Relaxed surfaces of Ca3Ge4 (Immm)

Miller indices refer to the conventional cell with roughly a = 4.4 Å, b = 18.6 Å, c = 4.1 Å. A slab's termination, or an adsorbate's site, needn't be the most stable one. Unless it was free, the lattice is the bulk crystal's, which may come from another functional.

A (121) slab (12 Ca and 16 Ge atoms), relaxed in r2SCAN:
28
Lattice="6.0382 0 0 -0.3637 9.7187 0 0 0 24.6836" pbc="T T F"
Ge 1.848 2.064 7.523
Ge 0.161 7.656 7.572
Ca 4.819 2.719 7.661
Ca 3.098 8.856 8.22
Ca 1.727 5.096 8.348
Ge 0.464 0.24 8.472
Ge 4.779 5.883 8.594
Ge 5.14 1.219 10.359
Ge 3.348 6.657 10.503
Ca 2.101 1.839 10.553
Ca 0.369 7.844 10.905
Ca 5.063 4.203 11.265
Ge 2.03 4.73 11.439
Ge 3.372 9.084 11.358
Ge 2.444 0.368 13.245
Ge 0.738 5.732 13.325
Ca 5.449 0.895 13.419
Ca 3.741 6.972 13.778
Ca 2.373 3.258 14.13
Ge 0.763 8.159 14.18
Ge 5.372 3.878 14.324
Ge 5.369 8.933 16.09
Ge 4.01 4.858 16.212
Ca 2.747 0.001 16.336
Ca 1.013 5.96 16.463
Ca 5.694 2.378 17.023
Ge 3.949 7.159 17.111
Ge 2.626 3.033 17.161

A (101) slab (24 Ca and 32 Ge atoms), relaxed in r2SCAN:
56
Lattice="6.0382 0 0 0 18.49 0 0 0 27.0085" pbc="T T F"
Ge 3.284 1.192 7.654
Ge 3.284 17.298 7.654
Ca 0.235 0 7.789
Ge 1.637 2.631 8.866
Ge 1.637 15.859 8.866
Ca 4.721 3.424 8.967
Ca 1.753 5.866 8.952
Ge 4.853 6.536 9.009
Ge 4.853 11.954 9.009
Ca 1.753 12.624 8.952
Ca 4.721 15.066 8.967
Ge 3.382 7.976 10.353
Ca 0.295 9.245 10.419
Ge 3.382 10.514 10.353
Ca 3.443 0 10.653
Ge 0.501 1.253 10.7
Ge 0.501 17.237 10.7
Ge 5.012 2.784 11.964
Ca 2.059 3.402 11.98
Ca 5.106 5.854 11.971
Ge 2.14 6.527 12.023
Ge 2.14 11.962 12.023
Ca 5.106 12.636 11.971
Ca 2.059 15.088 11.98
Ge 5.012 15.706 11.964
Ge 0.618 7.969 13.397
Ca 3.669 9.245 13.395
Ge 0.618 10.521 13.397
Ca 0.805 0 13.614
Ge 3.856 1.276 13.612
Ge 3.856 17.214 13.612
Ge 2.334 2.718 14.986
Ca 5.407 3.391 15.038
Ca 2.415 5.843 15.029
Ge 5.5 6.461 15.044
Ge 5.5 12.029 15.044
Ca 2.415 12.647 15.029
Ca 5.407 15.099 15.038
Ge 2.334 15.772 14.986
Ge 3.973 7.992 16.308
Ge 3.973 10.498 16.308
Ca 1.031 9.245 16.355
Ca 4.179 0 16.59
Ge 1.092 1.269 16.655
Ge 1.092 17.221 16.655
Ge 5.659 2.709 18
Ca 5.791 5.821 18.041
Ca 5.791 12.668 18.041
Ge 5.659 15.781 18
Ca 2.722 3.379 18.056
Ge 2.837 6.614 18.142
Ge 2.837 11.876 18.142
Ca 2.722 15.111 18.056
Ca 4.239 9.245 19.219
Ge 1.19 8.053 19.355
Ge 1.19 10.437 19.355

A (150) slab (12 Ca and 16 Ge atoms), relaxed in r2SCAN:
28
Lattice="4.0042 0 0 2.0021 14.5991 0 0 0 25.1124" pbc="T T F"
Ge 2.002 4.56 7.778
Ge 4.004 10.358 7.92
Ca 2.002 1.529 7.977
Ca 4.004 6.814 8.432
Ge 2.002 9.046 8.392
Ca 2.002 12.441 8.407
Ge 4.004 3.586 9.017
Ge 4.004 14.027 10.211
Ge 2.002 8.186 10.833
Ca 2.002 4.862 10.921
Ca 4.004 10.56 11.203
Ca 4.004 1.482 11.277
Ge 2.002 12.992 11.428
Ge 4.004 6.98 11.768
Ge 2.002 2.906 13.345
Ge 2.002 11.493 13.685
Ca 2.002 8.404 13.835
Ca 4.004 13.925 13.909
Ca 4.004 5.024 14.192
Ge 4.004 1.7 14.279
Ge 4.004 10.458 14.901
Ge 2.002 6.3 16.096
Ge 4.004 0.84 16.72
Ca 2.002 3.072 16.68
Ca 2.002 12.044 16.705
Ca 4.004 8.358 17.136
Ge 4.004 14.127 17.192
Ge 4.004 5.326 17.335
